Relaxed point defects in TaHf2NbC4 (R-3m)

Each is one defect in a periodic cell, named by the atoms that it adds and removes. Nearby atoms may have rearranged, and its site needn't be the most stable one. Unless it was free, the lattice is the bulk crystal's, which may come from another functional.

Cu in place of one Hf atom (C36CuHf17Nb9Ta9), relaxed in r2SCAN:
72
Lattice="1.607 0.9278 10.5258 -11.249 -0.9278 -10.5258 -17.677 -10.2058 -21.0515" pbc="T T T"
C -24.105 -10.213 -25.02
C -22.493 -9.283 -22.308
Ta -19.283 -7.413 -21.02
C -20.891 -8.346 -19.781
C -17.675 -8.346 -19.78
Hf -22.496 -9.284 -18.431
Hf -19.283 -9.28 -18.412
Hf -16.076 -9.281 -18.412
Hf -17.674 -6.493 -18.386
C -19.284 -7.424 -17.063
C -16.068 -7.424 -17.068
Nb -20.895 -8.352 -15.798
Nb -17.68 -8.355 -15.773
Nb -14.464 -8.351 -15.8
Nb -16.066 -5.565 -15.77
C -19.324 -9.256 -14.539
C -16.026 -9.252 -14.54
C -17.675 -6.5 -14.49
C -14.469 -6.491 -14.494
Hf -12.855 -7.422 -13.163
Hf -19.263 -7.453 -13.148
Hf -16.091 -7.453 -13.149
Hf -14.447 -4.603 -13.148
C -14.469 -8.354 -11.784
C -16.065 -5.57 -11.777
C -12.858 -5.56 -11.783
C -17.677 -8.318 -11.725
Ta -12.854 -3.672 -10.558
Ta -14.469 -6.492 -10.523
Ta -11.239 -6.489 -10.527
Ta -9.633 -3.715 -10.494
C -12.856 -7.422 -9.268
C -14.466 -4.641 -9.252
C -11.245 -4.641 -9.255
C -9.638 -1.856 -9.255
C -8.034 -4.638 -9.241
Hf -12.86 -5.562 -7.905
Hf -9.641 -5.566 -7.878
Hf -11.251 -2.782 -7.886
Hf -8.033 -2.782 -7.861
C -11.253 -6.497 -6.536
C -12.859 -3.712 -6.543
C -9.643 -3.711 -6.538
C -6.427 -3.711 -6.529
C -8.035 -0.925 -6.543
Nb -11.252 -4.642 -5.272
Nb -8.042 -4.643 -5.233
Nb -9.648 -1.856 -5.247
Nb -6.425 -1.853 -5.244
C -9.635 -5.563 -3.967
C -11.25 -2.829 -4.013
C -8.039 -2.779 -3.964
C -4.815 -2.78 -3.963
Hf -9.658 -3.678 -2.622
Hf -6.428 -3.711 -2.62
Hf -8.072 -0.931 -2.623
Hf -4.782 -0.932 -2.623
C -8.04 -4.642 -1.252
C -6.428 -1.85 -1.251
C -9.614 -1.872 -1.199
C -3.245 -1.873 -1.198
Ta -4.828 -2.787 0.035
Ta -6.429 -0.007 0.002
Ta -3.179 -0.018 -0.032
Ta -0.034 -0.02 -0.03
C -4.824 -0.93 1.274
C -1.606 -0.927 1.269
Hf -3.213 -1.855 2.638
C -3.216 -0.002 3.983
C -0.001 0 3.981
Nb -1.603 -0.926 5.271
Cu 0.005 0.003 7.299

Cu in place of one Ta atom (C36CuHf18Nb9Ta8), relaxed in r2SCAN:
72
Lattice="1.607 0.9278 10.5258 -11.249 -0.9278 -10.5258 -17.677 -10.2058 -21.0515" pbc="T T T"
C -24.107 -10.212 -25.032
C -22.502 -9.273 -22.315
Ta -19.267 -7.478 -21.06
C -20.889 -8.355 -19.796
C -17.681 -8.275 -19.758
Hf -19.269 -9.293 -18.454
Hf -22.496 -9.281 -18.424
Hf -16.079 -9.283 -18.429
Hf -17.675 -6.491 -18.393
C -19.291 -7.428 -17.077
C -16.068 -7.426 -17.068
Nb -20.888 -8.356 -15.813
Nb -17.674 -8.367 -15.783
Nb -14.481 -8.361 -15.777
Nb -16.068 -5.574 -15.764
C -19.285 -9.282 -14.508
C -16.071 -9.279 -14.486
C -17.676 -6.493 -14.503
C -14.469 -6.494 -14.506
Hf -19.301 -7.419 -13.191
Hf -12.852 -7.42 -13.188
Hf -14.461 -4.638 -13.155
Hf -16.077 -7.443 -13.127
C -17.754 -8.315 -11.812
C -14.387 -8.307 -11.832
C -16.071 -5.573 -11.781
C -12.854 -5.572 -11.789
Ta -11.25 -6.495 -10.558
Ta -14.479 -6.518 -10.529
Ta -12.833 -3.657 -10.526
Ta -9.682 -3.669 -10.534
Cu -15.668 -9.046 -10.403
C -12.855 -7.422 -9.269
C -14.471 -4.638 -9.263
C -11.251 -4.635 -9.27
C -8.031 -4.637 -9.266
C -9.579 -1.896 -9.232
Hf -12.857 -5.564 -7.898
Hf -9.637 -5.564 -7.913
Hf -11.254 -2.763 -7.928
Hf -8.031 -2.784 -7.867
C -11.249 -6.495 -6.554
C -9.65 -3.715 -6.551
C -12.857 -3.713 -6.547
C -6.434 -3.715 -6.537
C -8.037 -0.924 -6.543
Nb -11.253 -4.634 -5.287
Nb -8.035 -4.639 -5.267
Nb -9.655 -1.845 -5.257
Nb -6.434 -1.851 -5.238
C -9.648 -5.57 -3.992
C -11.253 -2.783 -3.982
C -8.033 -2.783 -3.978
C -4.826 -2.786 -3.972
Hf -9.648 -3.728 -2.665
Hf -6.435 -3.715 -2.617
Hf -8.056 -0.923 -2.602
Hf -4.819 -0.927 -2.629
C -8.042 -4.643 -1.264
C -9.65 -1.94 -1.286
C -6.434 -1.853 -1.255
C -3.215 -1.856 -1.257
Ta -4.823 -2.785 0.032
Ta -6.456 -0.002 -0.004
Ta -3.156 -0.008 0
C -1.688 -0.974 1.283
C -4.824 -0.935 1.263
Hf -3.231 -1.865 2.667
C -3.216 0 3.979
C -0.002 -0.001 3.964
Nb -1.594 -0.92 5.255
Hf 0.015 0.008 7.927

Cu in place of one Nb atom (C36CuHf18Nb8Ta9), relaxed in r2SCAN:
72
Lattice="1.607 0.9278 10.5258 -11.249 -0.9278 -10.5258 -17.677 -10.2058 -21.0515" pbc="T T T"
C -24.104 -10.21 -25.036
C -22.503 -9.283 -22.317
Ta -19.283 -7.429 -21.029
C -20.891 -8.35 -19.789
C -17.682 -8.35 -19.791
Hf -22.515 -9.274 -18.443
Hf -19.293 -9.297 -18.382
Hf -16.067 -9.276 -18.439
Hf -17.677 -6.493 -18.403
C -19.283 -7.427 -17.068
C -16.069 -7.427 -17.074
Nb -20.877 -8.404 -15.797
Nb -17.696 -8.371 -15.793
Nb -14.461 -8.349 -15.817
Nb -16.045 -5.512 -15.789
C -16.068 -9.277 -14.509
C -19.285 -9.215 -14.479
C -17.684 -6.494 -14.504
C -14.466 -6.491 -14.51
Hf -16.069 -7.418 -13.177
Hf -12.852 -7.42 -13.19
Hf -14.469 -4.62 -13.199
Hf -19.283 -7.419 -13.141
C -17.676 -8.354 -11.783
C -14.465 -8.351 -11.794
C -16.073 -5.569 -11.788
C -12.863 -5.569 -11.791
Ta -14.467 -6.491 -10.548
Ta -11.25 -6.495 -10.53
Ta -12.868 -3.704 -10.519
Ta -9.647 -3.707 -10.503
C -12.863 -7.426 -9.276
C -14.467 -4.639 -9.268
C -11.249 -4.639 -9.264
C -8.038 -4.641 -9.258
C -9.644 -1.861 -9.265
Hf -12.861 -5.584 -7.917
Hf -9.648 -5.571 -7.865
Hf -11.27 -2.781 -7.857
Hf -8.034 -2.784 -7.878
C -11.256 -6.499 -6.55
C -12.864 -3.785 -6.567
C -9.646 -3.708 -6.542
C -6.43 -3.713 -6.542
C -8.039 -0.925 -6.548
Nb -11.288 -4.6 -5.271
Nb -9.67 -1.861 -5.267
Nb -6.368 -1.861 -5.263
Nb -8.038 -4.641 -5.235
C -9.638 -5.565 -3.981
C -11.195 -2.816 -3.953
C -8.038 -2.79 -3.978
C -4.893 -2.825 -3.962
Hf -8.031 -0.929 -2.651
Hf -4.808 -0.942 -2.673
Hf -9.639 -3.712 -2.615
Hf -6.445 -3.721 -2.606
C -8.04 -4.642 -1.254
C -9.644 -1.853 -1.257
C -6.431 -1.857 -1.262
C -3.216 -1.857 -1.271
Ta -4.811 -2.777 -0.006
Ta -6.427 -0.005 -0.023
Ta -3.213 -0.014 0.007
Ta -0.015 -0.009 0.009
C -4.822 -0.931 1.258
C -1.607 -0.928 1.273
Hf -3.201 -1.848 2.673
C 0.063 0.036 3.941
C -3.282 0.03 3.959
Cu -1.196 -0.691 5.389
Hf -0.007 -0.004 7.878

Cu in place of one C atom (C35CuHf18Nb9Ta9), relaxed in r2SCAN:
72
Lattice="1.607 0.9278 10.5258 -11.249 -0.9278 -10.5258 -17.677 -10.2058 -21.0515" pbc="T T T"
C -24.106 -10.202 -25.031
C -22.501 -9.275 -22.317
C -20.902 -8.343 -19.802
C -17.677 -8.341 -19.802
Hf -19.379 -9.224 -18.518
Hf -15.975 -9.223 -18.517
Hf -22.498 -9.285 -18.4
Hf -17.677 -6.509 -18.409
C -19.288 -7.416 -17.076
C -16.068 -7.416 -17.077
Nb -20.859 -8.368 -15.795
Nb -14.497 -8.37 -15.794
Nb -16.047 -5.58 -15.806
Nb -17.678 -8.176 -15.698
C -19.295 -9.271 -14.496
C -16.058 -9.271 -14.496
C -17.678 -6.484 -14.478
C -14.46 -6.497 -14.506
Hf -12.857 -7.423 -13.18
Hf -19.297 -7.425 -13.142
Hf -16.058 -7.428 -13.146
Hf -14.454 -4.648 -13.142
C -17.679 -8.348 -11.788
C -14.459 -8.348 -11.795
C -16.069 -5.566 -11.786
C -12.855 -5.57 -11.792
Ta -17.661 -6.487 -10.535
Ta -14.477 -6.489 -10.539
Ta -11.253 -6.497 -10.52
Ta -12.871 -3.696 -10.541
C -12.843 -7.415 -9.274
C -11.249 -4.652 -9.276
C -14.468 -4.634 -9.275
C -8.03 -4.636 -9.278
C -9.634 -1.86 -9.276
Hf -11.25 -2.893 -7.992
Hf -12.862 -5.563 -7.875
Hf -9.636 -5.563 -7.875
Hf -8.047 -2.776 -7.883
C -12.861 -3.717 -6.551
C -9.639 -3.717 -6.55
C -8.028 -0.929 -6.551
C -11.247 -6.493 -6.54
C -6.43 -3.712 -6.549
Nb -11.248 -4.603 -5.269
Nb -8.052 -4.649 -5.276
Nb -6.428 -1.829 -5.28
Nb -9.492 -1.943 -5.173
C -9.644 -5.568 -3.972
C -11.248 -2.797 -3.97
C -8.026 -2.79 -3.952
C -4.83 -2.789 -3.956
Hf -9.651 -3.721 -2.617
Hf -6.426 -3.71 -2.633
Hf -8.033 -0.914 -2.621
Hf -4.824 -0.915 -2.616
C -8.036 -4.64 -1.258
C -9.641 -1.858 -1.263
C -6.427 -1.855 -1.26
C -3.217 -1.857 -1.262
Ta -8.021 -2.773 -0.009
Ta -4.82 -2.783 0.014
Ta -6.43 -0.015 -0.013
Ta -3.208 -0.02 -0.015
Ta -0.003 -0.002 0.02
C -1.615 -0.933 1.246
C -4.819 -0.934 1.251
Hf -3.204 -1.85 2.642
C -3.221 -0.001 3.975
Cu -0.001 0 4.034
Nb -1.759 -1.016 5.352
Hf 0.003 0.001 7.843
